Relaxed crystal structures

Ba(XeF2)5(AsF6)2 (Fmmm), relaxed in HSE06:
{"group": "Fmmm", "cell": {"a": 12.264, "b": 13.889, "c": 13.89}, "sites": [["Ba", "4a", 0, 0, 0], ["As", "8d", 0.25, 0, 0.25], ["Xe", "4b", 0, 0, 0.5], ["Xe", "8c", 0, 0.25, 0.25], ["Xe", "8e", 0.25, 0.25, 0], ["F", "8h", 0, 0.3571, 0], ["F", "16m", 0, 0.1752, 0.1277], ["F", "16n", 0.1367, 0, 0.1738], ["F", "16o", 0.1799, 0.1209, 0], ["F", "32p", 0.1889, 0.0881, 0.3195]]}

BaF2 (Pnma), relaxed in HSE06:
{"group": "Pnma", "cell": {"a": 6.741, "b": 4.073, "c": 7.936}, "sites": [["Ba", "4c", 0.2496, 0.25, 0.1122], ["F", "4c", 0.359, 0.25, 0.4281], ["F", "4c", 0.9757, 0.25, 0.6647]]}

BaF2 (P-62m), relaxed in HSE06:
{"group": "P-62m", "cell": {"a": 6.829, "c": 3.99}, "sites": [["Ba", "1b", 0, 0, 0.5], ["Ba", "2c", "1/3", "2/3", 0], ["F", "3f", 0.2572, 0, 0], ["F", "3g", 0.5861, 0, 0.5]]}

BaF2 (P63/mmc), relaxed in HSE06:
{"group": "P6_3/mmc", "cell": {"a": 4.391, "c": 6.184}, "sites": [["Ba", "2c", "1/3", "2/3", 0.25], ["F", "2a", 0, 0, 0], ["F", "2d", "1/3", "2/3", 0.75]]}

BaF2 (P21/m), relaxed in HSE06:
{"group": "P2_1/m", "cell": {"a": 14.367, "b": 4.215, "c": 7.738, "beta": 99.48}, "sites": [["Ba", "2e", 0.1141, 0.25, 0.1471], ["Ba", "2e", 0.1275, 0.75, 0.6559], ["Ba", "2e", 0.3737, 0.25, 0.5469], ["Ba", "2e", 0.3715, 0.75, 0.0399], ["F", "2e", 0.1824, 0.25, 0.4777], ["F", "2e", 0.0712, 0.75, 0.9627], ["F", "2e", 0.1961, 0.25, 0.8654], ["F", "2e", 0.0281, 0.75, 0.3335], ["F", "2e", 0.3055, 0.25, 0.2035], ["F", "2e", 0.314, 0.75, 0.6949], ["F", "2e", 0.4425, 0.25, 0.9007], ["F", "2e", 0.437, 0.75, 0.3889]]}

BaXeF8 (P422), relaxed in HSE06:
{"group": "P422", "cell": {"a": 5.405, "c": 5.128}, "sites": [["Xe", "1a", 0, 0, 0], ["Ba", "1d", 0.5, 0.5, 0.5], ["F", "8p", 0.2841, 0.134, 0.2134]]}

BaF2 (P21/m), relaxed in HSE06:
{"group": "P2_1/m", "cell": {"a": 21.36, "b": 4.239, "c": 7.742, "beta": 96.75}, "sites": [["Ba", "2e", 0.0791, 0.25, 0.9166], ["Ba", "2e", 0.0803, 0.75, 0.4233], ["Ba", "2e", 0.2443, 0.25, 0.6582], ["Ba", "2e", 0.2413, 0.75, 0.1719], ["Ba", "2e", 0.4151, 0.25, 0.3881], ["Ba", "2e", 0.4144, 0.75, 0.89], ["F", "2e", 0.118, 0.25, 0.6051], ["F", "2e", 0.0449, 0.75, 0.0934], ["F", "2e", 0.1616, 0.25, 0.1895], ["F", "2e", 0.0038, 0.75, 0.6608], ["F", "2e", 0.2054, 0.75, 0.4845], ["F", "2e", 0.1571, 0.75, 0.8939], ["F", "2e", 0.2903, 0.25, 0.352], ["F", "2e", 0.2886, 0.75, 0.8581], ["F", "2e", 0.3702, 0.25, 0.705], ["F", "2e", 0.3702, 0.75, 0.2047], ["F", "2e", 0.4579, 0.25, 0.0727], ["F", "2e", 0.4576, 0.75, 0.5737]]}

BaF2 (P-6), relaxed in HSE06:
{"group": "P-6", "cell": {"a": 10.681, "c": 4.218}, "sites": [["Ba", "1a", 0, 0, 0], ["Ba", "3j", 0.4113, 0.2947, 0], ["Ba", "3k", 0.1184, 0.4031, 0.5], ["F", "3j", 0.4233, 0.0487, 0], ["F", "3j", 0.1601, 0.28, 0], ["F", "3k", 0.3992, 0.428, 0.5], ["F", "3k", 0.2139, 0.0937, 0.5], ["F", "1e", "2/3", "1/3", 0], ["F", "1d", "1/3", "2/3", 0.5]]}

Ba4XeF14 (I4), relaxed in HSE06:
{"group": "I4", "cell": {"a": 9.885, "c": 6.598}, "sites": [["Xe", "2a", 0, 0, 0], ["Ba", "8c", 0.1841, 0.3913, -0.0851], ["F", "8c", 0.0718, 0.1645, 0.1715], ["F", "8c", 0.1579, 0.0564, 0.8468], ["F", "8c", 0.3631, 0.2319, 0.0583], ["F", "4b", 0, 0.5, 0.1783]]}

Ba4XeF14 (I4/m), relaxed in HSE06:
{"group": "I4/m", "cell": {"a": 10.449, "c": 5.4}, "sites": [["Xe", "2a", 0, 0, 0], ["Ba", "8h", 0.186, 0.3909, 0], ["F", "16i", 0.0526, 0.1504, 0.2186], ["F", "8h", 0.3168, 0.1748, 0], ["F", "4d", 0, 0.5, 0.25]]}

Ba4AsF11 (I4), relaxed in HSE06:
{"group": "I4", "cell": {"a": 10.544, "c": 5.009}, "sites": [["As", "2a", 0, 0, 0.21], ["Ba", "8c", 0.1932, 0.4026, 0.2229], ["F", "8c", 0.0119, 0.1866, 0.2498], ["F", "2a", 0, 0, 0.5633], ["F", "8c", 0.3497, 0.2155, 1.2404], ["F", "4b", 0, 0.5, 0.4752]]}

Ba4PdF10 (I4/m), no spin, relaxed in HSE06:
{"group": "I4/m", "cell": {"a": 10.596, "c": 4.906}, "sites": [["Ba", "8h", 0.191, 0.3991, 0], ["Pd", "2a", 0, 0, 0], ["F", "4d", 0, 0.5, 0.25], ["F", "8h", 0.0009, 0.1862, 0], ["F", "8h", 0.2192, 0.6453, 0]]}
